Relaxed point defects in CaTi3O7 (Pnma)

Each is one defect in a periodic cell, named by the atoms that it adds and removes. Nearby atoms may have rearranged, and its site needn't be the most stable one. Unless it was free, the lattice is the bulk crystal's, which may come from another functional.

V in place of one Ti atom (Ca8O56Ti23V, charge -1, atomic moments summing to 1.8 μB), loosely relaxed in r2SCAN:
88
Lattice="0 0 -10.7504 10.282 0 -5.3752 0 -10.5528 -5.3752" pbc="T T T"
O 9.983 -9.867 -20.078
Ti 8.372 -10.347 -19.976
O 7.537 -9.275 -18.562
Ti 8.16 -7.917 -17.244
O 9.853 -7.914 -17.152
O 2.389 -9.276 -16.383
O 7.472 -9.271 -15.978
O 7.475 -6.56 -15.977
O 7.891 -3.998 -15.88
Ca 0.794 -7.91 -15.087
Ti 3.228 -10.335 -14.964
Ti 3.229 -5.485 -14.954
O 4.831 -9.852 -14.858
O 4.832 -5.974 -14.855
O 9.98 -9.862 -14.706
O 9.983 -5.955 -14.714
Ti 8.369 -10.345 -14.601
Ti 8.37 -5.481 -14.601
Ti 7.257 -2.638 -14.559
Ca 5.969 -7.913 -14.476
O 5.563 -2.64 -14.471
O 2.746 -4.006 -13.683
O 2.335 -9.27 -13.58
O 2.339 -6.536 -13.563
O 7.944 -3.994 -13.291
O 7.939 -1.285 -13.292
O 7.539 -9.274 -13.185
O 7.539 -6.558 -13.187
O 4.708 -7.92 -12.416
Ca 4.336 -2.648 -12.404
Ti 3.021 -7.915 -12.32
V 1.906 -5.078 -12.271
O 0.346 -4.638 -12.176
O 5.437 -4.6 -12.024
O 5.438 -0.69 -12.019
Ti 8.167 -7.916 -11.869
Ti 7.048 -5.075 -11.916
Ti 7.048 -0.208 -11.914
O 9.862 -7.915 -11.776
Ca 9.446 -2.643 -11.777
O 2.39 -9.277 -11.011
O 2.405 -6.538 -11.018
O 2.812 -4.001 -10.905
O 2.81 -1.273 -10.897
O 7.477 -9.271 -10.602
O 7.477 -6.564 -10.604
O 7.876 -4 -10.497
O 7.885 -1.28 -10.496
O 0.439 -2.66 -9.774
Ca 0.796 -7.909 -9.72
Ti 2.125 -2.645 -9.654
Ti 3.228 -10.338 -9.591
Ti 3.233 -5.484 -9.595
O 4.831 -9.853 -9.488
O 4.835 -5.973 -9.481
O 9.975 -5.96 -9.322
Ti 8.363 -5.486 -9.226
Ti 7.256 -2.638 -9.18
Ca 5.968 -7.916 -9.103
O 5.563 -2.64 -9.088
O 2.745 -3.998 -8.324
O 2.736 -1.276 -8.327
O 2.336 -9.272 -8.207
O 2.337 -6.549 -8.205
O 7.961 -3.996 -7.91
O 7.942 -1.284 -7.913
O 7.527 -6.556 -7.811
O 4.705 -7.915 -7.04
Ca 4.339 -2.634 -7.025
Ti 3.018 -7.912 -6.946
Ti 1.912 -5.056 -6.9
Ti 1.905 -0.223 -6.902
O 0.308 -4.573 -6.797
O 0.303 -0.71 -6.796
O 5.439 -4.585 -6.646
O 5.439 -0.685 -6.639
Ti 7.047 -5.073 -6.538
Ti 7.05 -0.205 -6.537
Ca 9.446 -2.635 -6.427
O 2.395 -6.546 -5.629
O 2.803 -3.995 -5.513
O 2.796 -1.282 -5.515
O 7.894 -1.281 -5.127
O 0.428 -2.648 -4.329
Ti 2.116 -2.645 -4.243
O 2.746 -1.272 -2.945
Ti 1.91 -0.214 -1.528
O 0.308 -0.708 -1.426

V in place of one Ti atom (Ca8O56Ti23V, atomic moments summing to 0.9 μB), loosely relaxed in r2SCAN:
88
Lattice="0 0 -10.7504 10.282 0 -5.3752 0 -10.5528 -5.3752" pbc="T T T"
O 9.984 -9.864 -20.081
Ti 8.377 -10.337 -19.979
O 7.543 -9.279 -18.558
Ti 8.17 -7.916 -17.246
O 9.855 -7.914 -17.151
O 2.398 -9.276 -16.382
O 7.48 -9.276 -15.989
O 7.478 -6.554 -15.989
O 7.885 -4.004 -15.876
Ca 0.815 -7.909 -15.082
Ti 3.231 -10.338 -14.961
Ti 3.233 -5.482 -14.951
O 4.839 -9.867 -14.856
O 4.84 -5.96 -14.855
O 9.979 -9.855 -14.706
O 9.98 -5.962 -14.715
Ti 8.373 -10.334 -14.603
Ti 8.372 -5.492 -14.606
Ti 7.247 -2.638 -14.561
Ca 5.947 -7.913 -14.478
O 5.561 -2.639 -14.471
O 2.739 -4.004 -13.681
O 2.344 -9.272 -13.575
O 2.35 -6.54 -13.562
O 7.935 -4 -13.303
O 7.936 -1.279 -13.303
O 7.542 -9.279 -13.181
O 7.544 -6.553 -13.184
O 4.723 -7.919 -12.41
Ca 4.315 -2.647 -12.399
Ti 3.035 -7.914 -12.317
V 1.903 -5.083 -12.269
O 0.339 -4.653 -12.179
O 5.437 -4.593 -12.025
O 5.439 -0.692 -12.022
Ti 8.176 -7.915 -11.872
Ti 7.043 -5.065 -11.92
Ti 7.044 -0.217 -11.917
O 9.862 -7.914 -11.775
Ca 9.467 -2.643 -11.777
O 2.399 -9.279 -11.009
O 2.414 -6.541 -11.015
O 2.803 -3.998 -10.902
O 2.801 -1.272 -10.893
O 7.484 -9.276 -10.613
O 7.479 -6.559 -10.617
O 7.871 -4.005 -10.494
O 7.877 -1.275 -10.492
O 0.425 -2.662 -9.768
Ca 0.818 -7.908 -9.717
Ti 2.112 -2.648 -9.651
Ti 3.232 -10.34 -9.588
Ti 3.237 -5.482 -9.594
O 4.84 -9.867 -9.486
O 4.843 -5.96 -9.482
O 9.972 -5.967 -9.327
Ti 8.365 -5.496 -9.232
Ti 7.246 -2.637 -9.182
Ca 5.947 -7.915 -9.105
O 5.561 -2.639 -9.087
O 2.739 -3.998 -8.322
O 2.727 -1.276 -8.325
O 2.346 -9.272 -8.203
O 2.348 -6.55 -8.201
O 7.951 -4.001 -7.922
O 7.938 -1.279 -7.924
O 7.534 -6.551 -7.807
O 4.721 -7.913 -7.033
Ca 4.319 -2.635 -7.022
Ti 3.034 -7.911 -6.942
Ti 1.911 -5.058 -6.898
Ti 1.902 -0.221 -6.899
O 0.303 -4.584 -6.799
O 0.294 -0.694 -6.792
O 5.438 -4.58 -6.648
O 5.439 -0.69 -6.642
Ti 7.042 -5.064 -6.541
Ti 7.046 -0.214 -6.54
Ca 9.467 -2.638 -6.43
O 2.403 -6.547 -5.629
O 2.794 -3.993 -5.51
O 2.786 -1.282 -5.51
O 7.887 -1.276 -5.123
O 0.413 -2.649 -4.322
Ti 2.102 -2.647 -4.237
O 2.739 -1.27 -2.944
Ti 1.908 -0.212 -1.525
O 0.302 -0.697 -1.426

V in place of one Ti atom (Ca16O112Ti47V, charge +1), relaxed in r2SCAN:
176
Lattice="10.282 -10.5528 0 -10.282 -10.5528 0 10.282 0 -10.7504" pbc="T T T"
O 7.492 -17.111 -10.618
O 7.493 -9.275 -10.616
O 17.769 -9.274 -10.62
O 7.49 -6.557 -10.618
O 7.87 -14.558 -10.496
O 7.873 -11.829 -10.495
O 18.15 -11.829 -10.498
O 7.871 -4 -10.499
Ca 11.063 -18.471 -9.723
O 10.694 -13.184 -9.7
Ca 11.095 -7.912 -9.708
O 10.689 -2.634 -9.724
Ti 13.518 -16.046 -9.59
Ti 2.092 -13.183 -9.629
Ti 12.378 -13.166 -9.625
Ti 3.23 -10.328 -9.588
Ti 13.522 -10.333 -9.583
Ti 13.518 -5.483 -9.587
O 4.842 -16.509 -9.487
O 4.836 -9.857 -9.483
O 15.128 -9.866 -9.482
O 4.833 -5.978 -9.473
O 9.988 -16.504 -9.306
O -0.3 -9.873 -9.335
O 9.989 -9.868 -9.33
O 9.983 -5.96 -9.337
Ti 8.372 -16.046 -9.235
Ti 7.247 -13.191 -9.184
Ti 8.381 -10.339 -9.23
Ti 18.653 -10.339 -9.233
Ti 8.375 -5.487 -9.233
Ti 7.232 -2.639 -9.191
O 5.561 -13.191 -9.087
O 15.823 -13.195 -9.095
Ca 5.975 -7.923 -9.118
Ca 16.235 -7.91 -9.107
O 12.998 -14.572 -8.25
O 2.733 -14.546 -8.322
O 2.719 -11.807 -8.318
O 13.028 -11.84 -8.311
O 12.634 -9.282 -8.193
O 2.344 -9.24 -8.202
O 12.635 -6.554 -8.2
O 2.336 -6.487 -8.136
O 7.975 -14.55 -7.919
O 7.937 -11.832 -7.922
O 7.922 -3.993 -7.929
O 7.921 -1.276 -7.932
O 7.553 -19.822 -7.81
O 7.54 -17.097 -7.811
O 7.547 -9.274 -7.812
O 7.542 -6.546 -7.81
O 4.729 -18.462 -7.033
Ca 4.318 -13.176 -7.02
O 4.721 -7.914 -7.039
Ca 4.375 -2.603 -7.024
Ti 1.905 -15.612 -6.896
Ti 1.892 -10.752 -6.894
Ti 12.193 -10.768 -6.895
Ti 3.04 -7.931 -6.938
Ti 13.326 -7.911 -6.938
V 2.012 -5.051 -6.89
O 10.732 -15.227 -6.818
O 10.59 -11.257 -6.798
O 0.287 -11.225 -6.791
O 10.58 -4.586 -6.795
O 5.439 -15.126 -6.65
O 5.431 -11.224 -6.647
O 15.715 -11.204 -6.645
O 5.42 -4.589 -6.644
Ti 8.182 -18.458 -6.499
Ti 7.042 -15.611 -6.544
Ti -3.233 -10.753 -6.544
Ti 7.039 -10.756 -6.544
Ti 8.182 -7.91 -6.5
Ti 7.034 -5.059 -6.546
Ca -0.82 -13.189 -6.418
Ca 9.443 -13.167 -6.431
O -0.412 -7.896 -6.401
O 9.869 -7.913 -6.404
O 2.393 -6.495 -5.674
O 2.406 -17.105 -5.625
O 12.694 -9.29 -5.629
O 2.408 -9.249 -5.623
O 2.776 -4.024 -5.566
O 2.79 -14.547 -5.503
O 13.087 -11.853 -5.516
O 2.775 -11.817 -5.509
O 7.485 -17.1 -5.242
O -2.787 -9.266 -5.242
O 7.492 -9.271 -5.239
O 7.483 -6.55 -5.245
O 7.896 -14.55 -5.133
O -2.416 -11.824 -5.124
O 7.882 -11.829 -5.132
O 7.866 -4 -5.126
O 10.703 -13.218 -4.399
O 0.408 -13.19 -4.344
Ca 0.788 -7.919 -4.322
Ca 11.093 -7.915 -4.331
Ti 2.101 -2.622 -4.255
Ti 3.232 -16.042 -4.202
Ti 2.093 -13.19 -4.249
Ti 3.235 -10.336 -4.202
Ti 13.523 -10.34 -4.206
Ti 3.241 -5.503 -4.193
O 4.839 -16.514 -4.101
O -5.436 -9.869 -4.098
O 4.842 -9.866 -4.107
O 4.84 -5.986 -4.112
O -0.302 -16.515 -3.953
O -0.298 -9.872 -3.954
O 9.992 -9.876 -3.964
O -0.288 -5.939 -3.991
Ti 8.38 -16.039 -3.859
Ti -1.909 -10.341 -3.855
Ti 8.383 -10.341 -3.859
Ti 8.372 -5.489 -3.857
Ti -3.053 -13.191 -3.817
Ti 7.241 -13.189 -3.816
Ca 5.957 -18.465 -3.727
O 5.554 -13.191 -3.723
Ca 5.969 -7.93 -3.726
O 5.539 -2.641 -3.733
O 2.748 -4.003 -2.98
O 2.729 -14.551 -2.926
O 2.734 -11.823 -2.938
O 2.712 -1.281 -2.947
O 2.357 -19.829 -2.82
O 2.344 -17.104 -2.804
O 2.342 -9.27 -2.821
O 2.353 -6.558 -2.841
O 7.928 -14.551 -2.559
O -2.356 -14.549 -2.556
O -2.359 -11.834 -2.556
O 7.929 -11.833 -2.559
O -2.735 -9.279 -2.434
O 7.551 -9.281 -2.437
O -2.725 -6.551 -2.438
O 7.543 -6.554 -2.436
O -5.555 -7.915 -1.652
O 4.729 -7.915 -1.66
Ti 3.043 -18.469 -1.561
Ca -5.951 -13.186 -1.645
Ca 4.334 -13.189 -1.65
Ti 3.045 -7.917 -1.562
Ti 1.907 -15.611 -1.509
Ti -8.391 -10.765 -1.519
Ti 1.893 -10.764 -1.524
Ti 1.909 -5.055 -1.527
O 0.304 -15.135 -1.399
O 0.29 -11.243 -1.413
O 10.569 -11.243 -1.424
O 0.304 -4.578 -1.44
O 5.433 -15.149 -1.261
O -4.85 -11.235 -1.271
O 5.432 -11.236 -1.27
O 5.431 -4.594 -1.283
Ti -3.243 -15.619 -1.173
Ti -3.24 -10.767 -1.168
Ti 7.041 -10.768 -1.171
Ti -3.239 -5.067 -1.169
Ca -0.83 -13.19 -1.05
Ti -2.094 -7.917 -1.126
Ti 8.181 -7.918 -1.128
O -0.413 -18.465 -1.032
O -0.406 -7.914 -1.038
Ca -0.826 -2.638 -1.036
O -7.892 -9.273 -0.255
O 2.411 -9.278 -0.255
O 2.403 -6.543 -0.266
O 2.41 -17.105 -0.227
O 2.799 -14.549 -0.091
O -7.492 -11.822 -0.137
O 2.777 -11.834 -0.13
O 2.786 -3.988 -0.147

V in place of one Ti atom (Ca8O56Ti23V, charge +1), loosely relaxed in HSE06:
88
Lattice="0 0 -10.7504 10.282 0 -5.3752 0 -10.5528 -5.3752" pbc="T T T"
O 9.958 -9.868 -20.079
Ti 8.369 -10.339 -19.977
O 7.548 -9.283 -18.55
Ti 8.157 -7.914 -17.24
O 9.823 -7.902 -17.141
O 2.386 -9.292 -16.392
O 7.486 -9.28 -15.985
O 7.472 -6.547 -15.987
O 7.902 -4.008 -15.871
Ca 0.759 -7.925 -15.113
Ti 3.219 -10.327 -14.968
Ti 3.221 -5.504 -14.978
O 4.801 -9.848 -14.859
O 4.793 -6.004 -14.867
O 9.952 -9.858 -14.691
O 9.954 -5.966 -14.719
Ti 8.366 -10.338 -14.595
Ti 8.363 -5.498 -14.599
Ti 7.264 -2.642 -14.558
Ca 5.953 -7.928 -14.477
O 5.596 -2.646 -14.465
O 2.331 -9.255 -13.582
O 2.727 -4.029 -13.634
O 2.328 -6.483 -13.516
O 7.937 -4.005 -13.3
O 7.938 -1.279 -13.303
O 7.531 -9.286 -13.175
O 7.53 -6.549 -13.178
O 4.675 -7.92 -12.424
Ca 4.394 -2.599 -12.416
Ti 3.016 -7.936 -12.323
V 2.023 -5.05 -12.276
O 0.486 -4.666 -12.208
O 5.458 -4.569 -12.01
O 5.473 -0.673 -12.009
Ti 8.151 -7.916 -11.869
Ti 7.045 -5.059 -11.913
Ti 7.066 -0.215 -11.911
O 9.818 -7.91 -11.776
Ca 9.461 -2.639 -11.776
O 2.381 -6.491 -11.061
O 2.389 -9.261 -11.009
O 2.781 -4.034 -10.949
O 2.816 -1.291 -10.891
O 7.479 -9.283 -10.61
O 7.47 -6.553 -10.614
O 7.878 -4.012 -10.485
O 7.883 -1.276 -10.483
O 0.463 -2.67 -9.787
Ca 0.765 -7.922 -9.713
Ti 3.223 -10.326 -9.588
Ti 3.222 -5.509 -9.573
Ti 2.119 -2.621 -9.639
O 4.806 -9.849 -9.492
O 4.796 -6.008 -9.494
O 9.947 -5.98 -9.302
Ti 8.356 -5.505 -9.226
Ti 7.265 -2.642 -9.175
Ca 5.951 -7.931 -9.087
O 5.599 -2.647 -9.081
O 2.757 -4.002 -8.351
O 2.705 -1.263 -8.329
O 2.334 -9.288 -8.199
O 2.334 -6.549 -8.205
O 7.978 -4.009 -7.913
O 7.94 -1.279 -7.918
O 7.524 -6.546 -7.799
O 4.672 -7.919 -7.044
Ca 4.352 -2.623 -7.037
Ti 3.011 -7.925 -6.946
Ti 1.926 -5.046 -6.901
Ti 1.886 -0.208 -6.902
O 0.351 -4.549 -6.807
O 0.308 -0.7 -6.794
O 5.466 -4.563 -6.639
O 5.46 -0.696 -6.633
Ti 7.048 -5.059 -6.536
Ti 7.047 -0.218 -6.535
Ca 9.447 -2.617 -6.42
O 2.389 -6.547 -5.627
O 2.809 -4.001 -5.484
O 2.77 -1.264 -5.515
O 7.89 -1.278 -5.119
O 0.456 -2.638 -4.337
Ti 2.117 -2.617 -4.262
O 2.759 -1.284 -2.951
Ti 1.918 -0.232 -1.53
O 0.34 -0.734 -1.435

V in place of one Ti atom (Ca8O56Ti23V, atomic moments summing to 1 μB), loosely relaxed in HSE06:
88
Lattice="0 0 -10.7504 10.282 0 -5.3752 0 -10.5528 -5.3752" pbc="T T T"
O 9.948 -9.842 -20.073
Ti 8.365 -10.332 -19.974
O 7.53 -9.286 -18.55
Ti 8.146 -7.918 -17.239
O 9.81 -7.912 -17.142
O 2.385 -9.276 -16.391
O 7.47 -9.283 -15.987
O 7.468 -6.549 -15.988
O 7.899 -4.008 -15.868
Ca 0.794 -7.911 -15.097
Ti 3.216 -10.327 -14.967
Ti 3.219 -5.49 -14.957
O 4.801 -9.843 -14.867
O 4.803 -5.983 -14.864
O 9.943 -9.837 -14.698
O 9.946 -5.984 -14.709
Ti 8.362 -10.331 -14.599
Ti 8.362 -5.501 -14.6
Ti 7.272 -2.64 -14.553
Ca 5.93 -7.914 -14.466
O 5.608 -2.64 -14.459
O 2.752 -4.005 -13.692
O 2.329 -9.274 -13.579
O 2.336 -6.537 -13.566
O 7.949 -4.006 -13.301
O 7.949 -1.276 -13.301
O 7.53 -9.285 -13.174
O 7.532 -6.551 -13.176
O 4.678 -7.919 -12.422
Ca 4.333 -2.649 -12.411
Ti 3.014 -7.913 -12.325
V 1.921 -5.076 -12.277
O 0.378 -4.624 -12.185
O 5.477 -4.57 -12.015
O 5.476 -0.719 -12.013
Ti 8.153 -7.917 -11.865
Ti 7.059 -5.056 -11.913
Ti 7.056 -0.228 -11.912
O 9.816 -7.914 -11.765
Ca 9.489 -2.642 -11.767
O 2.385 -9.277 -11.016
O 2.397 -6.538 -11.024
O 2.815 -4.004 -10.902
O 2.81 -1.267 -10.894
O 7.474 -9.283 -10.612
O 7.471 -6.553 -10.613
O 7.887 -4.009 -10.484
O 7.891 -1.276 -10.485
O 0.47 -2.661 -9.778
Ca 0.796 -7.911 -9.727
Ti 2.135 -2.646 -9.657
Ti 3.217 -10.328 -9.592
Ti 3.224 -5.492 -9.599
O 4.802 -9.843 -9.495
O 4.807 -5.983 -9.493
O 9.939 -5.989 -9.314
Ti 8.355 -5.504 -9.223
Ti 7.271 -2.64 -9.173
Ca 5.929 -7.916 -9.093
O 5.608 -2.64 -9.074
O 2.752 -4.001 -8.331
O 2.739 -1.269 -8.333
O 2.331 -9.275 -8.203
O 2.332 -6.544 -8.206
O 7.966 -4.007 -7.917
O 7.951 -1.276 -7.922
O 7.522 -6.549 -7.798
Ti 3.009 -7.907 -6.95
O 4.673 -7.912 -7.046
Ca 4.335 -2.633 -7.033
Ti 1.92 -5.049 -6.905
Ti 1.913 -0.223 -6.904
O 0.336 -4.563 -6.808
O 0.33 -0.713 -6.801
O 5.475 -4.557 -6.638
O 5.476 -0.714 -6.633
Ti 7.053 -5.055 -6.535
Ti 7.058 -0.225 -6.534
Ca 9.483 -2.631 -6.414
O 2.388 -6.541 -5.637
O 2.805 -3.999 -5.513
O 2.797 -1.272 -5.512
O 7.898 -1.275 -5.115
O 0.46 -2.649 -4.331
Ti 2.127 -2.645 -4.248
O 2.748 -1.266 -2.951
Ti 1.917 -0.217 -1.529
O 0.335 -0.716 -1.433

V in place of one Ti atom (Ca8O56Ti23V, charge -1, atomic moments summing to 1.8 μB), loosely relaxed in HSE06:
88
Lattice="0 0 -10.7504 10.282 0 -5.3752 0 -10.5528 -5.3752" pbc="T T T"
O 9.95 -9.852 -20.069
Ti 8.357 -10.343 -19.971
O 7.525 -9.278 -18.555
Ti 8.135 -7.918 -17.237
O 9.81 -7.916 -17.144
O 2.375 -9.279 -16.395
O 7.46 -9.277 -15.974
O 7.464 -6.557 -15.973
O 7.903 -4.001 -15.87
Ca 0.757 -7.909 -15.099
Ti 3.215 -10.321 -14.969
Ti 3.219 -5.497 -14.96
O 4.792 -9.823 -14.867
O 4.795 -6.003 -14.866
O 9.946 -9.847 -14.697
O 9.948 -5.973 -14.704
Ti 8.354 -10.341 -14.596
Ti 8.355 -5.49 -14.595
Ti 7.283 -2.639 -14.55
Ca 5.968 -7.913 -14.463
O 5.608 -2.639 -14.461
O 2.765 -4.009 -13.696
O 2.32 -9.277 -13.579
O 2.33 -6.53 -13.566
O 7.958 -3.999 -13.287
O 7.954 -1.282 -13.287
O 7.526 -9.277 -13.179
O 7.526 -6.557 -13.18
O 4.66 -7.92 -12.43
Ca 4.37 -2.65 -12.415
Ti 2.997 -7.911 -12.329
V 1.914 -5.066 -12.278
O 0.379 -4.607 -12.184
O 5.475 -4.582 -12.014
O 5.473 -0.707 -12.009
Ti 8.142 -7.917 -11.862
Ti 7.067 -5.068 -11.91
Ti 7.064 -0.217 -11.908
O 9.818 -7.915 -11.768
Ca 9.447 -2.644 -11.764
O 2.375 -9.281 -11.022
O 2.393 -6.533 -11.028
O 2.83 -4.007 -10.903
O 2.819 -1.263 -10.896
O 7.465 -9.277 -10.598
O 7.466 -6.561 -10.599
O 7.89 -4.002 -10.488
O 7.898 -1.281 -10.489
O 0.487 -2.66 -9.787
Ca 0.76 -7.909 -9.733
Ti 2.148 -2.647 -9.663
Ti 3.216 -10.322 -9.597
Ti 3.224 -5.498 -9.601
O 4.792 -9.823 -9.497
O 4.799 -6.002 -9.491
O 9.941 -5.978 -9.313
Ti 8.348 -5.493 -9.218
Ti 7.281 -2.639 -9.172
Ca 5.968 -7.916 -9.091
O 5.606 -2.639 -9.077
O 2.76 -4.003 -8.335
O 2.748 -1.269 -8.338
O 2.321 -9.278 -8.207
O 2.324 -6.541 -8.206
O 7.973 -4 -7.905
O 7.956 -1.282 -7.909
O 7.513 -6.555 -7.803
O 4.656 -7.914 -7.055
Ti 2.993 -7.909 -6.954
Ca 4.375 -2.633 -7.037
Ti 1.92 -5.043 -6.907
Ti 1.913 -0.233 -6.908
O 0.343 -4.545 -6.805
O 0.338 -0.736 -6.804
O 5.476 -4.567 -6.634
O 5.474 -0.702 -6.629
Ti 7.065 -5.067 -6.531
Ti 7.067 -0.213 -6.531
Ca 9.445 -2.636 -6.413
O 2.38 -6.54 -5.642
O 2.815 -4.001 -5.515
O 2.806 -1.271 -5.514
O 7.908 -1.281 -5.119
O 0.477 -2.647 -4.34
Ti 2.141 -2.646 -4.25
O 2.758 -1.263 -2.956
Ti 1.917 -0.224 -1.533
O 0.343 -0.735 -1.434

Ru in place of one Ca atom (Ca7O56RuTi24), loosely relaxed in r2SCAN:
88
Lattice="0 0 -10.7504 10.282 0 -5.3752 0 -10.5528 -5.3752" pbc="T T T"
O 9.937 -9.385 -20.188
Ti 8.455 -10.226 -19.986
O 7.554 -9.268 -18.553
Ti 8.191 -7.913 -17.224
O 9.863 -7.915 -17.062
O 2.265 -9.273 -16.352
O 7.489 -9.287 -15.98
O 7.491 -6.539 -15.981
O 7.902 -3.98 -15.872
Ti 3.18 -10.312 -14.939
O 4.786 -9.822 -14.902
O 4.785 -6.011 -14.899
Ti 3.179 -5.523 -14.94
O 9.988 -9.888 -14.693
O 9.988 -5.943 -14.693
Ti 8.378 -10.353 -14.598
Ti 8.38 -5.473 -14.599
Ti 7.294 -2.596 -14.557
Ca 5.944 -7.916 -14.459
O 5.607 -2.596 -14.46
O 2.742 -4.011 -13.687
O 2.352 -9.294 -13.525
O 2.342 -6.551 -13.533
O 7.944 -3.98 -13.3
O 8 -1.246 -13.307
O 7.566 -9.281 -13.163
O 7.567 -6.549 -13.166
O 4.701 -7.916 -12.4
Ca 4.34 -2.631 -12.406
Ti 3.012 -7.919 -12.298
Ti 1.908 -5.078 -12.261
O 0.285 -4.63 -12.237
O 5.471 -4.559 -11.995
O 5.477 -0.707 -12.024
Ti 8.19 -7.914 -11.851
Ti 7.075 -5.049 -11.903
Ti 7.082 -0.226 -11.925
O 9.931 -7.917 -11.775
Ca 9.473 -2.612 -11.801
O 2.389 -9.288 -10.974
O 2.389 -6.552 -10.975
O 2.787 -3.994 -10.88
O 2.782 -1.259 -10.881
O 7.463 -9.258 -10.606
O 7.463 -6.572 -10.609
O 7.957 -4.051 -10.485
O 7.902 -1.294 -10.494
Ca 0.807 -7.917 -9.688
O 0.42 -2.616 -9.722
Ti 3.22 -10.351 -9.568
Ti 3.221 -5.489 -9.569
Ti 2.108 -2.633 -9.626
O 4.82 -9.862 -9.46
O 4.822 -5.975 -9.462
O 9.943 -6.423 -9.447
Ti 8.452 -5.599 -9.241
Ti 7.295 -2.678 -9.18
Ca 5.932 -7.918 -9.066
O 5.609 -2.679 -9.083
O 2.72 -3.998 -8.308
O 2.746 -1.277 -8.312
O 2.321 -9.287 -8.178
O 2.319 -6.55 -8.181
O 8.004 -4.031 -7.935
O 7.944 -1.294 -7.924
O 7.556 -6.56 -7.805
O 4.65 -7.917 -7.002
Ca 4.342 -2.65 -7.029
Ti 2.964 -7.918 -6.93
Ti 1.862 -5.052 -6.891
O 0.286 -0.657 -6.867
Ti 1.911 -0.213 -6.885
O 0.256 -4.58 -6.786
O 5.476 -4.576 -6.651
Ti 7.083 -5.05 -6.552
O 5.473 -0.723 -6.613
Ti 7.076 -0.229 -6.523
Ca 9.476 -2.667 -6.425
O 2.267 -6.558 -5.607
O 2.778 -4.022 -5.507
O 2.79 -1.293 -5.503
O 7.963 -1.224 -5.107
Ru 0.786 -7.908 -4.797
O 0.416 -2.665 -4.345
Ti 2.104 -2.652 -4.249
O 2.714 -1.288 -2.93
Ti 1.862 -0.228 -1.512
O 0.255 -0.696 -1.404

Ru in place of one Ca atom (Ca7O56RuTi24, charge +2, atomic moments summing to 1.9 μB), loosely relaxed in r2SCAN:
88
Lattice="0 0 -10.7504 10.282 0 -5.3752 0 -10.5528 -5.3752" pbc="T T T"
O 10.038 -9.388 -20.155
Ti 8.475 -10.258 -19.954
O 7.59 -9.278 -18.583
Ti 8.199 -7.914 -17.217
O 9.869 -7.916 -17.088
O 2.162 -9.215 -16.321
O 7.5 -9.288 -15.984
O 7.503 -6.539 -15.985
O 7.9 -3.977 -15.872
Ti 3.171 -10.312 -14.941
O 4.77 -9.808 -14.923
O 4.77 -6.026 -14.922
Ti 3.171 -5.523 -14.941
O 9.998 -9.883 -14.691
O 9.999 -5.946 -14.692
Ti 8.392 -10.353 -14.598
Ti 8.393 -5.473 -14.598
Ti 7.28 -2.608 -14.554
Ca 5.937 -7.916 -14.461
O 5.598 -2.603 -14.462
O 2.745 -4.029 -13.698
O 2.309 -9.266 -13.558
O 2.301 -6.578 -13.565
O 7.934 -3.983 -13.293
O 8.003 -1.225 -13.322
O 7.602 -9.26 -13.133
O 7.603 -6.569 -13.135
O 4.71 -7.916 -12.401
Ca 4.33 -2.636 -12.409
Ti 3.023 -7.92 -12.3
Ti 1.893 -5.085 -12.277
O 0.264 -4.653 -12.289
O 5.483 -4.566 -11.984
O 5.473 -0.708 -12.019
Ti 7.085 -5.047 -11.896
Ti 7.072 -0.228 -11.912
Ti 8.207 -7.914 -11.844
Ca 9.489 -2.604 -11.804
O 10.004 -7.915 -11.709
O 2.405 -9.293 -10.989
O 2.404 -6.546 -10.991
O 2.76 -3.98 -10.895
O 2.747 -1.217 -10.893
O 7.55 -9.248 -10.582
O 7.548 -6.582 -10.585
O 7.902 -1.298 -10.495
O 7.966 -4.083 -10.448
Ca 0.826 -7.916 -9.718
O 0.4 -2.599 -9.725
Ti 3.23 -10.369 -9.581
Ti 3.23 -5.469 -9.584
Ti 2.087 -2.624 -9.634
O 4.832 -9.881 -9.471
O 4.832 -5.954 -9.474
O 10.037 -6.429 -9.411
Ti 8.473 -5.57 -9.206
Ti 7.283 -2.667 -9.179
Ca 5.911 -7.917 -9.07
O 5.601 -2.673 -9.086
O 2.678 -3.991 -8.314
O 2.748 -1.258 -8.323
O 2.347 -9.29 -8.171
O 2.344 -6.545 -8.172
O 8.007 -4.05 -7.948
O 7.934 -1.292 -7.917
O 7.589 -6.552 -7.834
Ti 2.975 -7.916 -6.957
O 4.659 -7.916 -7.003
Ca 4.333 -2.644 -7.033
Ti 1.828 -5.053 -6.907
O 0.266 -0.631 -6.918
Ti 1.897 -0.205 -6.9
O 0.216 -4.616 -6.778
O 5.473 -4.573 -6.647
O 5.486 -0.715 -6.604
Ti 7.074 -5.048 -6.54
Ti 7.087 -0.231 -6.518
Ca 9.49 -2.676 -6.427
O 2.159 -6.616 -5.572
O 2.747 -4.065 -5.517
O 2.766 -1.307 -5.517
O 7.97 -1.192 -5.069
Ru 0.757 -7.912 -4.707
O 0.398 -2.682 -4.35
Ti 2.086 -2.66 -4.257
O 2.673 -1.294 -2.937
Ti 1.826 -0.226 -1.53
O 0.213 -0.661 -1.397
